Relaxed structures from a DFT study of gaseous Zn(OEt); name: ethoxozinc

They can include metastable forms and fragments. An ion may have rearranged or come apart. Learned potentials proposed many of the starting structures.

The neutral form of Zn(OEt) (2 C, 5 H, 1 O and 1 Zn atoms, doublet), relaxed in ωB97X-D3(BJ):
9
pbc="F F F"
Zn -0.592 0.923 2.359
C 0.273 0.512 -0.708
C -0.132 -0.741 0.06
O -0.087 -0.579 1.454
H 0.284 0.331 -1.787
H 1.27 0.838 -0.401
H -0.434 1.328 -0.514
H -1.136 -1.055 -0.261
H 0.554 -1.557 -0.201

The cation of Zn(OEt) (2 C, 5 H, 1 O and 1 Zn atoms, charge +1, singlet), relaxed in ωB97X-D3(BJ):
9
pbc="F F F"
Zn -0.038 1.042 1.841
C 0.191 0.526 -0.586
C -0.177 -0.814 0.046
O -0.331 -0.672 1.46
H 0.326 0.513 -1.671
H 1.161 0.875 -0.176
H -0.626 1.256 -0.406
H -1.121 -1.179 -0.367
H 0.614 -1.546 -0.14

The anion of Zn(OEt) (2 C, 5 H, 1 O and 1 Zn atoms, charge -1, singlet), relaxed in ωB97X-D3(BJ):
9
pbc="F F F"
Zn -1.165 0.288 2.782
C 0.341 0.491 -0.878
C -0.061 -0.573 0.153
O 0.242 -0.196 1.441
H 0.123 0.167 -1.906
H 1.412 0.702 -0.794
H -0.2 1.421 -0.679
H -1.145 -0.781 0.005
H 0.453 -1.519 -0.124
